Relaxed structures from a DFT study of Pt on Ni's site at the antiphase boundary on (110) in NiAl (Pm-3m)

They can include metastable forms and reference structures, such as a clean host or a free molecule. Learned potentials proposed many of the starting structures, and made any amorphous part.

A guest at one site (Al72Ni71Pt), relaxed in r2SCAN:
144
Lattice="0 8.1003 0 -8.5917 0 0 -1.4319 -2.842 24.3886" pbc="T T T"
Al -7.165 0.418 0.948
Al -4.301 0.418 0.948
Al -1.436 0.418 0.948
Ni -8.597 2.443 0.953
Ni -5.733 2.443 0.953
Ni -2.869 2.444 0.953
Al -7.165 4.468 0.952
Al -4.301 4.469 0.952
Al -1.437 4.468 0.951
Ni -8.597 6.493 0.952
Ni -5.733 6.494 0.952
Ni -2.869 6.494 0.952
Ni -8.597 0.415 2.97
Ni -5.734 0.417 2.968
Ni -2.867 0.417 2.968
Al -7.165 2.443 2.972
Al -4.301 2.444 2.972
Al -1.436 2.443 2.972
Ni -8.597 4.467 2.977
Ni -5.734 4.466 2.977
Ni -2.868 4.467 2.976
Al -7.164 6.493 2.971
Al -4.301 6.493 2.971
Al -1.437 6.493 2.971
Al -7.165 0.425 4.994
Al -4.301 0.424 4.985
Al -1.438 0.425 4.994
Ni -2.868 2.45 4.99
Ni -8.597 2.45 4.992
Ni -5.734 2.45 4.99
Al -7.166 4.475 5.001
Al -4.301 4.475 5
Al -1.437 4.475 5.001
Ni -8.597 6.501 4.989
Ni -5.734 6.498 4.99
Ni -2.869 6.498 4.99
Ni -8.598 0.435 7.017
Ni -5.72 0.437 7.005
Ni -2.883 0.437 7.006
Al -7.165 2.455 7.016
Al -4.301 2.458 7.011
Al -1.437 2.455 7.016
Ni -8.598 4.488 7.03
Ni -5.735 4.487 7.028
Ni -2.869 4.487 7.028
Al -7.164 6.504 7.014
Al -4.301 6.503 7.013
Al -1.438 6.504 7.014
Al -7.13 0.408 9.007
Al -1.472 0.409 9.006
Ni -8.597 2.445 9.045
Ni -5.726 2.44 9.039
Ni -2.877 2.44 9.039
Ni -8.598 6.465 9.036
Ni -5.729 6.481 9.043
Ni -2.874 6.481 9.043
Al -4.302 0.41 9.052
Al -7.161 4.458 9.057
Al -4.301 4.461 9.05
Al -1.442 4.458 9.057
Al -4.302 2.417 11.037
Al -7.126 2.487 11.039
Al -1.477 2.487 11.038
Al -7.128 6.429 11.043
Al -1.475 6.429 11.043
Al -4.301 6.498 11.037
Pt -8.597 0.404 11.077
Ni -5.732 0.402 11.067
Ni -2.87 0.402 11.066
Ni -8.597 4.452 11.071
Ni -5.695 4.453 11.073
Ni -2.907 4.453 11.074
Ni -7.126 -0.406 13.248
Ni -4.3 -0.372 13.207
Ni -1.475 -0.406 13.248
Al -5.732 1.639 13.244
Al -2.867 1.638 13.244
Ni -7.157 3.68 13.206
Ni -4.3 3.662 13.207
Ni -1.444 3.679 13.206
Al -8.596 5.687 13.245
Al -5.715 5.684 13.246
Al -2.885 5.684 13.247
Al -8.596 1.662 13.277
Al -8.596 -0.389 15.221
Al -5.722 -0.389 15.228
Al -2.878 -0.389 15.229
Ni -7.158 1.636 15.236
Ni -4.3 1.642 15.229
Ni -1.442 1.636 15.236
Al -8.596 3.667 15.216
Al -5.731 3.661 15.216
Al -2.869 3.661 15.217
Ni -7.157 5.689 15.224
Ni -4.3 5.681 15.24
Ni -1.442 5.689 15.224
Ni -7.164 -0.418 17.246
Ni -1.435 -0.418 17.246
Ni -7.164 3.633 17.237
Ni -4.299 3.633 17.242
Ni -1.435 3.633 17.237
Ni -4.3 -0.417 17.25
Al -8.596 1.614 17.256
Al -5.732 1.615 17.258
Al -2.869 1.615 17.258
Al -8.596 5.665 17.25
Al -5.734 5.664 17.256
Al -2.867 5.664 17.256
Al -8.596 -0.405 19.271
Al -5.733 -0.405 19.272
Al -2.868 -0.405 19.272
Ni -7.166 1.62 19.281
Ni -4.3 1.621 19.278
Ni -1.435 1.62 19.281
Al -8.596 3.645 19.267
Al -5.733 3.645 19.268
Al -2.867 3.645 19.268
Ni -7.166 5.67 19.276
Ni -4.3 5.67 19.279
Ni -1.435 5.67 19.276
Al -8.597 -2.423 21.294
Al -5.733 -2.423 21.294
Al -2.868 -2.423 21.294
Ni -7.165 -0.396 21.296
Ni -4.301 -0.397 21.296
Ni -1.436 -0.396 21.296
Al -8.596 1.627 21.297
Al -5.733 1.627 21.296
Al -2.869 1.627 21.296
Ni -7.165 3.654 21.293
Ni -4.301 3.654 21.292
Ni -1.436 3.654 21.292
Ni -7.164 -2.424 23.312
Ni -4.3 -2.424 23.313
Ni -1.437 -2.424 23.312
Al -8.597 -0.399 23.318
Al -5.733 -0.399 23.318
Al -2.869 -0.398 23.318
Ni -7.164 1.626 23.316
Ni -4.301 1.626 23.316
Ni -1.437 1.627 23.316
Al -8.597 3.652 23.317
Al -5.733 3.652 23.316
Al -2.869 3.651 23.316

A guest at one site (Al72Ni71Pt), relaxed in r2SCAN:
144
Lattice="0 8.1003 0 -8.5917 0 0 -1.4319 -2.842 24.3886" pbc="T T T"
Al -7.164 0.417 0.946
Al -4.301 0.417 0.946
Al -1.437 0.417 0.946
Ni -8.597 2.443 0.948
Ni -5.734 2.444 0.943
Ni -2.868 2.444 0.943
Al -7.165 4.469 0.947
Al -4.301 4.47 0.947
Al -1.437 4.469 0.947
Ni -8.597 6.493 0.952
Ni -5.734 6.494 0.953
Ni -2.868 6.494 0.953
Ni -8.597 0.42 2.968
Ni -5.734 0.415 2.971
Ni -2.868 0.415 2.971
Al -7.163 2.444 2.964
Al -4.301 2.443 2.953
Al -1.439 2.443 2.964
Ni -8.597 4.463 2.97
Ni -5.734 4.469 2.971
Ni -2.868 4.468 2.971
Al -7.167 6.493 2.973
Al -4.301 6.494 2.971
Al -1.435 6.493 2.973
Al -7.165 0.423 4.997
Al -4.301 0.42 4.994
Al -1.437 0.423 4.997
Ni -8.597 2.45 4.977
Ni -5.716 2.448 4.964
Ni -2.886 2.448 4.964
Al -7.167 4.477 4.998
Al -4.301 4.478 4.994
Al -1.436 4.477 4.998
Ni -8.597 6.503 4.991
Ni -5.735 6.498 4.991
Ni -2.867 6.499 4.992
Ni -8.598 0.438 7.034
Ni -5.727 0.432 7.028
Ni -2.876 0.432 7.027
Al -7.122 2.455 6.957
Al -4.302 2.455 7.017
Al -1.48 2.456 6.957
Ni -8.598 4.48 7.042
Ni -5.726 4.49 7.025
Ni -2.878 4.49 7.025
Al -7.166 6.504 7.02
Al -4.301 6.506 7.013
Al -1.437 6.504 7.02
Pt -8.598 2.433 9.049
Ni -2.863 2.435 9.049
Al -7.121 0.354 9.067
Al -4.301 0.422 9.065
Al -1.481 0.354 9.067
Ni -5.74 2.435 9.05
Al -4.301 4.447 9.063
Al -7.121 4.514 9.067
Al -1.482 4.515 9.067
Ni -8.598 6.484 9.055
Ni -5.698 6.485 9.055
Ni -2.905 6.485 9.056
Al -4.301 2.431 11.042
Al -7.164 6.483 11.045
Al -1.439 6.483 11.045
Ni -8.597 0.403 11.074
Ni -5.722 0.397 11.089
Ni -2.879 0.397 11.088
Al -7.113 2.429 11.103
Al -1.49 2.43 11.102
Ni -8.596 4.453 11.079
Ni -5.724 4.455 11.083
Ni -2.878 4.455 11.083
Al -4.302 6.481 11.055
Ni -7.168 -0.375 13.2
Ni -4.301 -0.385 13.216
Ni -1.433 -0.375 13.2
Al -8.596 1.643 13.25
Ni -7.16 3.674 13.218
Ni -4.3 3.673 13.208
Ni -1.441 3.674 13.218
Al -8.596 5.688 13.239
Al -5.733 5.692 13.244
Al -2.867 5.692 13.244
Al -5.72 1.634 13.259
Al -2.879 1.634 13.259
Al -8.596 -0.389 15.211
Al -5.735 -0.391 15.214
Al -2.865 -0.391 15.215
Ni -7.164 1.635 15.232
Ni -4.3 1.635 15.239
Ni -1.436 1.636 15.232
Al -8.596 3.661 15.219
Al -5.73 3.662 15.218
Al -2.87 3.662 15.218
Ni -7.166 5.684 15.226
Ni -4.3 5.689 15.228
Ni -1.434 5.684 15.226
Ni -7.165 -0.419 17.235
Ni -4.3 -0.417 17.238
Ni -1.434 -0.419 17.237
Ni -7.163 3.632 17.244
Ni -4.299 3.634 17.239
Ni -1.436 3.632 17.244
Al -8.596 1.614 17.253
Al -5.733 1.614 17.255
Al -2.867 1.614 17.255
Al -8.596 5.663 17.25
Al -5.733 5.664 17.251
Al -2.868 5.664 17.25
Al -8.596 -0.405 19.265
Al -5.732 -0.405 19.264
Al -2.868 -0.405 19.265
Ni -7.164 1.622 19.277
Ni -4.3 1.62 19.277
Ni -1.436 1.621 19.276
Al -8.596 3.646 19.268
Al -5.732 3.645 19.267
Al -2.869 3.645 19.267
Ni -7.164 5.671 19.274
Ni -4.3 5.671 19.273
Ni -1.436 5.671 19.273
Al -8.597 -2.423 21.292
Al -5.733 -2.423 21.291
Al -2.868 -2.424 21.291
Ni -7.165 -0.396 21.288
Ni -4.3 -0.397 21.289
Ni -1.437 -0.396 21.288
Al -8.597 1.627 21.293
Al -5.733 1.627 21.293
Al -2.868 1.627 21.293
Ni -7.164 3.654 21.293
Ni -4.301 3.653 21.292
Ni -1.437 3.654 21.29
Ni -7.165 -2.425 23.31
Ni -4.3 -2.424 23.31
Ni -1.437 -2.424 23.312
Al -8.597 -0.399 23.311
Al -5.733 -0.399 23.311
Al -2.868 -0.399 23.311
Ni -7.164 1.626 23.311
Ni -4.3 1.626 23.311
Ni -1.437 1.625 23.313
Al -8.597 3.651 23.315
Al -5.733 3.651 23.316
Al -2.868 3.651 23.315

A guest at one site (Al72Ni71Pt), relaxed in r2SCAN:
144
Lattice="0 8.1003 0 -8.5917 0 0 -1.4319 -2.842 24.3886" pbc="T T T"
Al -7.163 0.42 0.941
Al -4.301 0.42 0.929
Al -1.438 0.419 0.941
Ni -8.597 2.442 0.945
Ni -5.734 2.448 0.946
Ni -2.868 2.447 0.946
Al -7.166 4.47 0.945
Al -4.301 4.47 0.945
Al -1.436 4.47 0.945
Ni -8.597 6.497 0.946
Ni -5.734 6.494 0.947
Ni -2.868 6.494 0.946
Ni -5.716 0.418 2.947
Ni -2.886 0.418 2.947
Ni -8.597 0.418 2.962
Al -7.165 2.446 2.968
Al -4.301 2.448 2.964
Al -1.436 2.446 2.968
Ni -8.597 4.467 2.964
Ni -5.736 4.468 2.97
Ni -2.866 4.468 2.971
Al -7.166 6.493 2.97
Al -4.301 6.491 2.965
Al -1.436 6.493 2.969
Al -7.123 0.426 4.942
Al -1.48 0.426 4.942
Al -4.302 0.426 5.002
Ni -8.597 2.451 4.994
Ni -5.727 2.455 4.986
Ni -2.876 2.455 4.986
Al -7.166 4.477 4.999
Al -4.301 4.476 4.993
Al -1.437 4.477 4.999
Ni -8.597 6.507 5
Ni -5.725 6.496 4.988
Ni -2.877 6.497 4.988
Pt -8.598 0.435 7.04
Ni -5.743 0.439 7.04
Ni -2.861 0.439 7.039
Al -4.301 2.44 7.025
Al -7.121 2.514 7.023
Al -1.481 2.514 7.023
Ni -8.598 4.487 7.038
Ni -5.694 4.486 7.038
Ni -2.91 4.487 7.038
Al -7.121 6.448 7.026
Al -1.482 6.448 7.026
Al -4.301 6.522 7.025
Al -7.123 0.402 9.133
Al -4.301 0.404 9.071
Al -1.48 0.402 9.133
Ni -8.597 2.428 9.059
Ni -5.728 2.432 9.062
Ni -2.876 2.432 9.062
Al -7.165 4.455 9.072
Al -4.301 4.452 9.079
Al -1.438 4.455 9.073
Ni -8.597 6.48 9.056
Ni -5.725 6.475 9.063
Ni -2.878 6.474 9.063
Al -7.163 2.424 11.049
Al -1.439 2.424 11.049
Al -7.165 6.471 11.047
Al -1.438 6.471 11.047
Ni -8.597 0.391 11.093
Ni -5.712 0.39 11.106
Ni -2.89 0.39 11.106
Al -4.301 2.429 11.052
Ni -8.597 4.439 11.085
Ni -5.735 4.443 11.082
Ni -2.866 4.443 11.083
Al -4.301 6.468 11.053
Ni -7.165 -0.382 13.208
Ni -4.301 -0.385 13.216
Ni -1.436 -0.381 13.207
Al -8.596 1.64 13.244
Al -5.731 1.639 13.247
Al -2.869 1.639 13.247
Ni -7.164 3.67 13.206
Ni -4.301 3.672 13.207
Ni -1.437 3.669 13.206
Al -8.596 5.689 13.241
Al -5.733 5.689 13.242
Al -2.866 5.689 13.242
Al -8.596 -0.388 15.212
Al -5.733 -0.388 15.214
Al -2.867 -0.388 15.214
Ni -7.164 1.637 15.229
Ni -4.3 1.638 15.228
Ni -1.435 1.638 15.229
Al -8.596 3.662 15.21
Al -5.732 3.662 15.212
Al -2.868 3.663 15.212
Ni -7.165 5.686 15.225
Ni -4.3 5.688 15.225
Ni -1.435 5.687 15.226
Ni -7.164 -0.414 17.236
Ni -4.299 -0.414 17.237
Ni -1.435 -0.413 17.236
Al -8.596 1.617 17.25
Al -2.869 1.618 17.25
Ni -7.164 3.637 17.235
Ni -4.3 3.637 17.234
Ni -1.435 3.636 17.235
Al -8.596 5.668 17.248
Al -5.732 5.667 17.248
Al -2.868 5.667 17.248
Al -5.732 1.617 17.25
Al -8.596 -0.403 19.263
Al -5.732 -0.403 19.263
Al -2.868 -0.403 19.263
Ni -7.164 1.623 19.274
Ni -4.301 1.622 19.273
Ni -1.436 1.622 19.271
Al -8.596 3.647 19.263
Al -5.732 3.647 19.262
Al -2.868 3.647 19.262
Ni -7.165 5.672 19.269
Ni -4.3 5.672 19.27
Ni -1.437 5.672 19.269
Al -8.598 -2.422 21.287
Al -5.733 -2.422 21.286
Al -2.867 -2.421 21.287
Ni -7.165 -0.395 21.287
Ni -4.3 -0.395 21.287
Ni -1.437 -0.395 21.288
Al -8.597 1.629 21.29
Al -5.733 1.629 21.29
Al -2.868 1.629 21.289
Ni -7.165 3.655 21.286
Ni -4.3 3.656 21.287
Ni -1.437 3.655 21.288
Ni -7.165 -2.422 23.302
Ni -4.299 -2.422 23.302
Ni -1.437 -2.422 23.309
Al -8.596 -0.396 23.31
Al -5.733 -0.396 23.31
Al -2.869 -0.396 23.309
Ni -7.165 1.628 23.31
Ni -4.3 1.628 23.31
Ni -1.437 1.628 23.31
Al -8.596 3.653 23.31
Al -5.733 3.653 23.31
Al -2.869 3.653 23.31

A guest at one site (Al72Ni71Pt), relaxed in r2SCAN:
144
Lattice="0 8.1003 0 -8.5917 0 0 -1.4319 -2.842 24.3886" pbc="T T T"
Al -7.122 0.418 0.887
Al -4.301 0.417 0.947
Al -1.479 0.418 0.887
Ni -5.726 2.448 0.945
Ni -2.877 2.447 0.945
Al -7.165 4.467 0.945
Al -4.301 4.468 0.94
Al -1.437 4.467 0.945
Ni -5.726 6.488 0.944
Ni -2.876 6.489 0.944
Ni -8.597 2.441 0.953
Ni -8.597 6.494 0.951
Pt -8.597 0.414 2.979
Ni -5.74 0.414 2.981
Ni -2.862 0.414 2.98
Al -4.301 2.426 2.979
Al -7.121 2.498 2.979
Al -1.48 2.498 2.979
Ni -8.597 4.464 2.98
Ni -5.695 4.465 2.98
Ni -2.907 4.465 2.981
Al -7.121 6.434 2.978
Al -1.48 6.434 2.978
Al -4.301 6.506 2.978
Al -4.301 0.422 5.015
Ni -8.597 2.445 5.003
Ni -5.725 2.452 5.011
Ni -2.877 2.452 5.011
Al -7.165 4.472 5.017
Al -4.301 4.473 5.023
Al -1.437 4.472 5.017
Ni -8.597 6.498 5.003
Ni -5.726 6.493 5.01
Ni -2.876 6.493 5.01
Al -7.123 0.423 5.075
Al -1.48 0.423 5.074
Al -7.166 2.455 7.036
Al -4.301 2.457 7.039
Al -1.437 2.455 7.036
Ni -5.736 4.485 7.048
Ni -2.867 4.485 7.048
Al -7.165 6.502 7.035
Al -4.301 6.501 7.039
Al -1.437 6.502 7.035
Ni -8.598 0.435 7.059
Ni -5.717 0.435 7.073
Ni -2.887 0.435 7.073
Ni -8.598 4.486 7.053
Al -7.164 0.407 9.079
Al -4.301 0.407 9.09
Al -1.438 0.407 9.079
Ni -8.597 2.43 9.062
Ni -5.734 2.434 9.062
Ni -2.869 2.434 9.062
Al -7.166 4.457 9.073
Al -4.302 4.457 9.074
Al -1.436 4.457 9.073
Ni -8.597 6.485 9.061
Ni -5.734 6.481 9.061
Ni -2.869 6.481 9.061
Al -7.165 2.431 11.046
Al -4.302 2.431 11.046
Al -1.438 2.431 11.045
Al -7.166 6.479 11.045
Al -4.301 6.479 11.045
Al -1.437 6.479 11.045
Ni -8.596 0.399 11.08
Ni -5.735 0.397 11.085
Ni -2.867 0.398 11.085
Ni -8.597 4.449 11.078
Ni -5.734 4.449 11.078
Ni -2.868 4.449 11.077
Ni -7.165 -0.377 13.202
Ni -4.3 -0.377 13.203
Ni -1.436 -0.377 13.202
Al -8.596 1.642 13.236
Al -5.732 1.643 13.238
Al -2.868 1.643 13.238
Ni -7.165 3.674 13.201
Ni -4.301 3.674 13.2
Ni -1.437 3.674 13.2
Al -8.596 5.692 13.236
Al -5.732 5.693 13.235
Al -2.868 5.692 13.235
Al -8.596 -0.386 15.206
Al -5.732 -0.386 15.205
Al -2.867 -0.386 15.205
Ni -7.164 1.639 15.221
Ni -4.3 1.639 15.221
Ni -1.436 1.64 15.219
Al -8.596 3.664 15.205
Al -5.732 3.664 15.205
Al -2.868 3.664 15.205
Ni -7.164 5.689 15.217
Ni -4.299 5.689 15.218
Ni -1.436 5.689 15.218
Ni -7.164 -0.415 17.228
Ni -4.299 -0.415 17.228
Ni -1.436 -0.415 17.229
Al -8.596 1.617 17.243
Al -5.732 1.617 17.244
Al -2.868 1.617 17.243
Ni -7.164 3.635 17.227
Ni -4.299 3.636 17.228
Ni -1.436 3.635 17.229
Al -8.597 5.667 17.24
Al -5.732 5.667 17.239
Al -2.867 5.667 17.24
Al -8.596 -0.403 19.255
Al -5.732 -0.403 19.255
Al -2.868 -0.403 19.255
Ni -7.165 1.622 19.268
Ni -4.299 1.622 19.267
Ni -1.436 1.622 19.267
Al -8.596 3.646 19.255
Al -5.732 3.646 19.255
Al -2.868 3.646 19.255
Ni -7.166 5.672 19.259
Ni -4.299 5.672 19.259
Ni -1.436 5.672 19.264
Al -8.595 -2.423 21.278
Al -5.733 -2.423 21.267
Al -2.87 -2.423 21.278
Ni -7.165 -0.394 21.281
Ni -4.299 -0.395 21.281
Ni -1.437 -0.399 21.28
Al -8.598 1.627 21.284
Al -5.732 1.627 21.283
Al -2.868 1.627 21.284
Ni -7.165 3.652 21.28
Ni -4.3 3.652 21.28
Ni -1.437 3.657 21.28
Ni -7.147 -2.425 23.28
Ni -4.318 -2.425 23.28
Ni -1.437 -2.425 23.295
Al -8.597 -0.398 23.307
Al -5.733 -0.396 23.303
Al -2.868 -0.398 23.307
Ni -7.167 1.625 23.305
Ni -4.298 1.626 23.305
Ni -1.437 1.626 23.302
Al -8.597 3.65 23.306
Al -5.733 3.648 23.303
Al -2.868 3.65 23.306

A guest at one site (Al72Ni71Pt), relaxed in r2SCAN:
144
Lattice="0 8.1003 0 -8.5917 0 0 -1.4319 -2.842 24.3886" pbc="T T T"
Al -7.121 0.36 0.954
Al -4.301 0.434 0.953
Al -1.481 0.36 0.954
Pt -8.597 2.443 0.956
Ni -5.742 2.444 0.958
Ni -2.86 2.444 0.956
Al -7.121 4.526 0.953
Al -4.301 4.453 0.953
Al -1.481 4.526 0.954
Ni -8.597 6.494 0.956
Ni -5.694 6.494 0.956
Ni -2.908 6.494 0.957
Ni -8.597 0.415 2.985
Ni -5.725 0.411 2.991
Ni -2.876 0.411 2.991
Al -7.122 2.442 3.046
Al -4.301 2.442 2.986
Al -1.479 2.442 3.046
Ni -8.596 4.464 2.984
Ni -5.726 4.47 2.991
Ni -2.876 4.47 2.991
Al -7.165 6.492 2.986
Al -4.301 6.492 2.993
Al -1.437 6.492 2.987
Al -7.165 0.422 5.018
Al -4.301 0.42 5.022
Al -1.437 0.422 5.018
Ni -8.597 2.449 5.02
Ni -5.715 2.449 5.033
Ni -2.887 2.449 5.034
Al -7.165 4.475 5.019
Al -4.301 4.477 5.022
Al -1.437 4.475 5.018
Ni -8.597 6.499 5.013
Ni -5.736 6.498 5.008
Ni -2.866 6.498 5.008
Ni -8.597 0.437 7.049
Ni -5.735 0.433 7.049
Ni -2.869 0.432 7.049
Al -7.164 2.453 7.038
Al -4.301 2.453 7.05
Al -1.439 2.453 7.039
Ni -8.598 4.482 7.049
Ni -5.735 4.486 7.049
Ni -2.869 4.486 7.048
Al -7.166 6.503 7.033
Al -4.302 6.503 7.033
Al -1.436 6.503 7.033
Al -7.165 0.405 9.073
Al -4.301 0.405 9.073
Al -1.437 0.405 9.073
Ni -8.597 2.43 9.058
Ni -5.735 2.43 9.063
Ni -2.869 2.43 9.063
Al -7.165 4.456 9.073
Al -4.301 4.456 9.073
Al -1.438 4.456 9.073
Ni -8.597 6.48 9.056
Ni -5.734 6.48 9.056
Ni -2.869 6.48 9.056
Al -7.166 2.428 11.043
Al -4.301 2.428 11.044
Al -1.437 2.428 11.043
Al -7.165 6.478 11.04
Al -4.301 6.478 11.04
Al -1.438 6.478 11.04
Ni -8.597 0.397 11.076
Ni -5.733 0.397 11.077
Ni -2.869 0.397 11.077
Ni -8.596 4.448 11.076
Ni -5.734 4.446 11.077
Ni -2.868 4.447 11.077
Ni -7.165 -0.378 13.195
Ni -4.3 -0.378 13.196
Ni -1.437 -0.378 13.195
Al -8.596 1.641 13.234
Al -5.732 1.641 13.233
Al -2.868 1.641 13.233
Ni -7.165 3.672 13.199
Ni -4.301 3.672 13.199
Ni -1.436 3.673 13.197
Al -8.596 5.691 13.232
Al -5.732 5.691 13.232
Al -2.868 5.691 13.232
Al -8.597 -0.386 15.199
Al -5.732 -0.386 15.199
Al -2.867 -0.386 15.199
Ni -7.164 1.639 15.216
Ni -4.3 1.639 15.216
Ni -1.436 1.639 15.217
Al -8.596 3.664 15.203
Al -5.732 3.664 15.203
Al -2.868 3.664 15.202
Ni -7.164 5.689 15.215
Ni -4.3 5.69 15.215
Ni -1.436 5.689 15.216
Ni -7.164 -0.415 17.219
Ni -4.298 -0.414 17.219
Ni -1.436 -0.414 17.226
Al -8.596 1.618 17.238
Al -5.732 1.618 17.238
Al -2.868 1.618 17.238
Ni -7.164 3.636 17.228
Ni -4.298 3.636 17.228
Ni -1.436 3.636 17.228
Al -8.596 5.667 17.238
Al -5.732 5.666 17.238
Al -2.868 5.667 17.238
Al -8.594 -0.403 19.249
Al -5.732 -0.403 19.238
Al -2.87 -0.403 19.249
Ni -7.165 1.625 19.262
Ni -4.299 1.624 19.262
Ni -1.436 1.619 19.26
Al -8.597 3.647 19.255
Al -5.732 3.647 19.254
Al -2.867 3.647 19.255
Ni -7.165 5.671 19.261
Ni -4.299 5.671 19.261
Ni -1.436 5.675 19.261
Al -8.597 -2.423 21.282
Al -5.733 -2.426 21.278
Al -2.868 -2.423 21.282
Ni -7.147 -0.395 21.257
Ni -4.318 -0.395 21.257
Ni -1.437 -0.395 21.271
Al -8.597 1.63 21.282
Al -5.733 1.632 21.278
Al -2.868 1.63 21.282
Ni -7.167 3.655 21.281
Ni -4.298 3.655 21.281
Ni -1.437 3.656 21.276
Ni -7.157 -2.428 23.303
Ni -4.308 -2.427 23.303
Ni -1.437 -2.421 23.312
Al -8.554 -0.398 23.25
Al -5.733 -0.398 23.311
Al -2.911 -0.398 23.25
Ni -7.158 1.631 23.303
Ni -4.307 1.631 23.303
Ni -1.437 1.626 23.311
Al -8.597 3.652 23.308
Al -5.733 3.652 23.303
Al -2.869 3.652 23.309
